Relaxed surfaces of CaSr3O8 (P4/mmm)

Miller indices refer to the conventional cell with roughly a = 5.0 Å, c = 6.5 Å. A slab's termination, or an adsorbate's site, needn't be the most stable one. Unless it was free, the lattice is the bulk crystal's, which may come from another functional.

A (001) slab (2 Ca, 16 O and 6 Sr atoms), relaxed in r2SCAN with the first 12 atoms held:
24
Lattice="4.9259 0 0 0 4.9259 0 0 0 26.8853" pbc="T T F"
O 2.463 0 11.038
O 0 2.463 11.038
Ca 0 0 11.781
Sr 2.463 2.463 11.781
O 2.463 0 12.524
O 0 2.463 12.524
O 0 0 14.362
O 2.463 2.463 14.368
Sr 2.463 0 15.112
Sr 0 2.463 15.112
O 0 0 15.861
O 2.463 2.463 15.855
O 0 0 7.728
O 2.463 2.463 7.668
Sr 2.463 0 8.491
Sr 0 2.463 8.491
O 0 0 9.235
O 2.463 2.463 9.172
O 2.463 0 17.696
O 0 2.463 17.696
Ca 0 0 18.267
Sr 2.463 2.463 18.488
O 2.463 0 19.196
O 0 2.463 19.196

A (201) slab (10 Ca, 80 O and 30 Sr atoms), relaxed in r2SCAN with the first 44 atoms held:
120
Lattice="9.8517 0 0 0 14.205 0 0 0 26.9505" pbc="T T F"
O 2.463 5.237 11.423
O 7.389 5.237 11.423
O 0 12.34 11.423
O 4.926 12.34 11.423
O 0 6.961 12.06
O 4.926 6.961 12.06
O 2.463 14.069 12.062
O 7.389 14.069 12.062
Sr 0 0.562 12.32
Sr 4.926 0.562 12.32
Sr 2.463 7.665 12.32
Sr 7.389 7.665 12.32
O 2.463 1.26 12.578
O 7.389 1.26 12.578
O 0 8.368 12.58
O 4.926 8.368 12.58
O 0 2.989 13.218
O 4.926 2.989 13.218
O 2.463 10.092 13.218
O 7.389 10.092 13.218
Sr 2.463 3.686 13.475
Sr 7.389 3.686 13.475
Ca 0 10.789 13.475
Ca 4.926 10.789 13.475
O 0 4.383 13.733
O 4.926 4.383 13.733
O 2.463 11.486 13.733
O 7.389 11.486 13.733
O 2.463 6.113 14.372
O 7.389 6.113 14.372
O 0 13.21 14.37
O 4.926 13.21 14.37
Sr 0 6.81 14.63
Sr 4.926 6.81 14.63
Sr 2.463 13.913 14.63
Sr 7.389 13.913 14.63
O 0 0.411 14.89
O 4.926 0.411 14.89
O 2.463 7.508 14.888
O 7.389 7.508 14.888
O 2.463 2.135 15.528
O 7.389 2.135 15.528
O 0 9.238 15.528
O 4.926 9.238 15.528
Sr 2.538 10.14 7.635
Sr 9.819 3.127 7.704
O 2.196 3.187 7.883
O 7.592 3.199 7.93
O 9.823 5.721 7.884
O 4.763 10.294 8.122
O 0.406 10.625 8.244
O 7.477 11.907 8.73
O 2.962 12.359 8.677
Sr 2.471 5.389 8.792
Sr 7.36 5.411 8.823
Ca 5.213 12.275 8.947
Ca 9.673 12.625 8.894
O 9.768 0.92 8.959
O 4.918 4.665 8.997
O 2.363 8.05 9.052
O 9.844 5.214 9.242
O 2.034 13.322 9.15
O 7.378 13.257 9.248
O 4.903 6.074 9.323
Sr 2.538 1.59 9.655
Sr 7.273 1.598 9.695
O 7.471 7.827 9.724
Sr 9.81 8.824 9.724
O 4.895 0.723 9.763
Sr 5.004 8.62 9.771
O 9.83 1.833 10.105
O 2.494 9.048 10.157
O 4.898 2.061 10.325
O 7.392 9.155 10.307
O 2.207 3.86 10.946
O 7.611 3.847 10.973
O 4.952 10.896 11.098
Sr 2.453 11.691 11.11
O 0.003 10.875 11.217
Sr 7.416 11.614 11.234
Ca 4.923 4.699 11.285
Ca 9.843 4.683 11.363
Ca 4.917 2.689 15.588
Ca 9.848 2.674 15.665
Sr 2.49 9.963 15.716
O 4.928 10.702 15.734
Sr 7.378 9.887 15.841
O 0.026 10.681 15.853
O 2.686 3.525 15.978
O 7.133 3.513 16.004
O 9.823 5.312 16.625
O 2.467 12.422 16.644
O 4.904 5.54 16.845
O 7.42 12.529 16.794
O 9.82 6.65 17.188
Sr 4.884 12.754 17.226
Sr 0.079 12.958 17.179
O 2.545 13.75 17.226
Sr 2.347 5.774 17.255
Sr 7.463 5.783 17.296
O 9.829 1.299 17.627
O 4.918 2.158 17.708
O 2.452 8.32 17.703
O 6.96 8.255 17.8
O 7.289 13.528 17.898
O 9.844 2.707 17.953
O 4.842 6.452 17.991
Ca 0.287 9.303 18.003
Sr 2.435 1.962 18.127
Ca 4.747 8.952 18.056
Sr 7.397 1.984 18.158
O 2.552 9.67 18.22
O 7.888 9.219 18.274
O 5.332 10.953 18.706
O 9.689 11.283 18.828
O 2.666 4.174 19.02
O 4.897 1.652 19.066
O 7.122 4.186 19.067
Sr 4.893 4.246 19.247
Sr 7.464 11.438 19.316

A (103) slab (6 Ca, 48 O and 18 Sr atoms), relaxed in r2SCAN with the first 30 atoms held:
72
Lattice="4.9259 0 0 0 16.2098 0 0 0 28.9072" pbc="T T F"
O 2.463 3.043 12.097
O 2.463 11.148 12.098
Sr 2.463 0.493 12.432
Sr 2.463 8.597 12.432
O 2.463 6.046 12.767
O 2.463 14.152 12.767
O 0 0.798 13.11
O 0 8.906 13.116
Sr 0 6.352 13.445
Ca 0 14.457 13.445
O 0 3.799 13.773
O 0 11.906 13.779
O 2.463 6.658 14.123
O 2.463 14.762 14.122
Sr 2.463 4.107 14.457
Sr 2.463 12.212 14.457
O 2.463 1.556 14.791
O 2.463 9.661 14.792
O 0 4.415 15.14
O 0 12.517 15.134
Sr 0 1.861 15.469
Ca 0 9.966 15.469
O 0 7.416 15.804
O 0 15.518 15.798
O 2.463 2.167 16.147
O 2.463 10.272 16.146
Sr 2.463 7.721 16.481
Sr 2.463 15.826 16.481
O 2.463 5.17 16.816
O 2.463 13.275 16.815
O 0 1.048 7.807
Sr 2.463 1.386 8.49
O 2.463 15.042 8.66
O 2.463 6.772 8.802
O 0 1.567 9.209
Sr 0 15.312 9.391
Ca 0 7.259 9.633
O 0 12.764 9.733
O 0 4.488 9.984
O 2.463 15.657 10.032
O 2.463 7.511 10.105
Sr 2.463 5.052 10.54
Sr 2.463 13.121 10.454
O 2.463 2.426 10.744
O 2.463 10.575 10.713
O 0 5.551 11.036
O 0 13.417 11.092
Ca 0 2.568 11.281
Sr 0 10.94 11.512
O 0 8.386 11.714
O 0 0.01 11.846
O 0 16.113 17.16
Ca 0 5.307 17.309
O 0 7.671 17.273
Sr 0 13.57 17.587
O 0 10.871 17.738
O 0 2.939 17.809
O 2.463 5.756 18.194
O 2.463 13.788 18.227
Sr 2.463 11.208 18.409
Sr 2.463 3.28 18.506
O 2.463 0.747 18.797
O 2.463 8.815 18.78
O 0 3.623 19.145
O 0 11.489 19.109
Ca 0 1.035 19.342
Sr 0 8.958 19.411
O 0 14.964 19.729
O 2.463 9.439 20.145
O 2.463 1.382 20.157
Sr 2.463 15.134 20.428
O 0 15.648 21.064

A (100) slab (3 Ca, 24 O and 9 Sr atoms), relaxed in r2SCAN with the first 12 atoms held:
36
Lattice="4.9259 0 0 0 6.6618 0 0 0 27.7147" pbc="T T F"
Ca 0 0 12.626
O 2.463 0.743 12.626
O 0 2.581 12.626
Sr 2.463 3.331 12.626
O 0 4.081 12.626
O 2.463 5.919 12.626
Sr 2.463 0 15.089
O 0 0.743 15.089
O 2.463 2.587 15.089
Sr 0 3.331 15.089
O 2.463 4.075 15.089
O 0 5.919 15.089
O 2.463 0.744 7.745
O 0 2.578 7.697
Sr 2.463 3.331 7.672
O 0 4.083 7.697
O 2.463 5.918 7.745
Ca 0 0 7.898
O 2.463 2.587 10.131
Sr 0 3.331 10.133
O 2.463 4.074 10.131
Sr 2.463 0 10.174
O 0 0.742 10.2
O 0 5.92 10.2
Ca 0 0 17.528
O 2.463 0.743 17.544
O 2.463 5.918 17.544
O 0 2.583 17.573
Sr 2.463 3.331 17.58
O 0 4.079 17.573
O 0 0.744 19.807
O 0 5.917 19.807
Sr 2.463 0 19.935
Sr 0 3.331 19.989
O 2.463 2.585 20.09
O 2.463 4.077 20.09
